Relaxed surfaces of HfSnO4 (Cmmm)

Miller indices refer to the conventional cell with roughly a = 6.9 Å, b = 6.9 Å, c = 3.2 Å. A slab's termination, or an adsorbate's site, needn't be the most stable one. Unless it was free, the lattice is the bulk crystal's, which may come from another functional.

A (100) slab with H added as an adsorbate (1 H, 6 Hf, 24 O and 6 Sn atoms, net moment 1 μB), relaxed in r2SCAN with the first 12 atoms held:
37
Lattice="6.4027 0 0 0 6.8309 0 0 0 24.4327" pbc="T T F"
O 1.597 6.828 6.299
O 4.798 6.83 6.299
Hf 3.197 0 7.434
Hf 6.399 0 7.434
O 3.196 2.155 7.384
O 6.399 2.156 7.384
O 3.198 4.677 7.386
O 6.398 4.676 7.384
Sn 1.597 3.416 7.643
Sn 4.798 3.416 7.643
O 1.596 0.002 8.926
O 4.798 0.003 8.926
O 1.597 3.426 9.638
O 4.798 3.425 9.638
Sn 4.798 0.011 10.928
Sn 1.597 0.011 10.956
O 3.203 1.359 10.979
O 6.396 1.36 10.981
Hf 3.217 3.426 11.007
Hf 6.379 3.425 11.006
O 3.2 5.493 10.993
O 6.393 5.493 10.993
O 1.596 3.421 12.256
O 4.798 3.421 12.368
O 1.595 0.027 13.03
O 4.799 0.035 12.993
Sn 1.596 3.447 14.236
Hf 3.245 0.028 14.381
Hf 6.349 0.031 14.383
O 0.095 2.12 14.5
O 3.098 2.127 14.509
Sn 4.798 3.446 14.502
O 0.09 4.766 14.465
O 3.103 4.772 14.456
O 4.795 0.044 15.59
O 1.6 6.828 15.748
H 1.607 0.424 16.605

A (100) slab with H added as an adsorbate (1 H, 6 Hf, 24 O and 6 Sn atoms), relaxed in r2SCAN with the first 12 atoms held:
37
Lattice="6.4027 0 0 0 6.8309 0 0 0 24.4327" pbc="T T F"
O 1.597 6.828 6.299
O 4.798 6.83 6.299
Hf 3.197 0 7.434
Hf 6.399 0 7.434
O 3.196 2.155 7.384
O 6.399 2.156 7.384
O 3.198 4.677 7.386
O 6.398 4.676 7.384
Sn 1.597 3.416 7.643
Sn 4.798 3.416 7.643
O 1.596 0.002 8.926
O 4.798 0.003 8.926
O 1.596 3.42 9.644
O 4.798 3.418 9.644
Sn 4.798 0.005 10.928
Sn 1.596 0.002 10.958
O 3.198 1.351 10.998
O 6.398 1.351 10.998
Hf 3.207 3.418 10.996
Hf 6.389 3.418 10.996
O 3.201 5.486 11.006
O 6.395 5.486 11.007
O 1.596 3.412 12.283
O 4.798 3.411 12.34
O 1.596 0.008 13.049
O 4.798 0.022 13.008
Sn 1.597 3.427 14.282
Hf 3.25 0.007 14.4
Hf 6.346 0.009 14.4
Sn 4.798 3.423 14.411
O 0.05 4.733 14.519
O 3.137 4.734 14.519
O 0.061 2.118 14.559
O 3.139 2.12 14.56
O 4.798 0.01 15.608
O 1.597 6.818 15.758
H 1.598 0.384 16.629

A (100) slab (6 Hf, 24 O and 6 Sn atoms), relaxed in r2SCAN with the first 12 atoms held:
36
Lattice="6.4027 0 0 0 6.8309 0 0 0 24.4327" pbc="T T F"
O 1.597 6.828 6.299
O 4.798 6.83 6.299
Hf 3.197 0 7.434
Hf 6.399 0 7.434
O 3.196 2.155 7.384
O 6.399 2.156 7.384
O 3.198 4.677 7.386
O 6.398 4.676 7.384
Sn 1.597 3.416 7.643
Sn 4.798 3.416 7.643
O 1.596 0.002 8.926
O 4.798 0.003 8.926
O 1.596 3.417 9.631
O 4.797 3.416 9.631
Sn 1.596 0.001 10.964
Sn 4.798 0.002 10.964
O 3.196 1.365 10.963
O 6.398 1.365 10.963
Hf 3.197 3.418 10.964
Hf 6.398 3.418 10.964
O 3.197 5.47 10.963
O 6.398 5.47 10.964
O 1.596 3.418 12.298
O 4.797 3.419 12.298
O 1.596 0.001 13.003
O 4.797 0.005 13.003
Sn 1.596 3.418 14.287
Sn 4.797 3.418 14.286
Hf 3.197 0.003 14.496
Hf 6.398 0.003 14.496
O 3.197 2.158 14.548
O 6.397 2.158 14.548
O 3.197 4.679 14.547
O 6.399 4.679 14.546
O 1.596 0.006 15.632
O 4.797 0.002 15.632
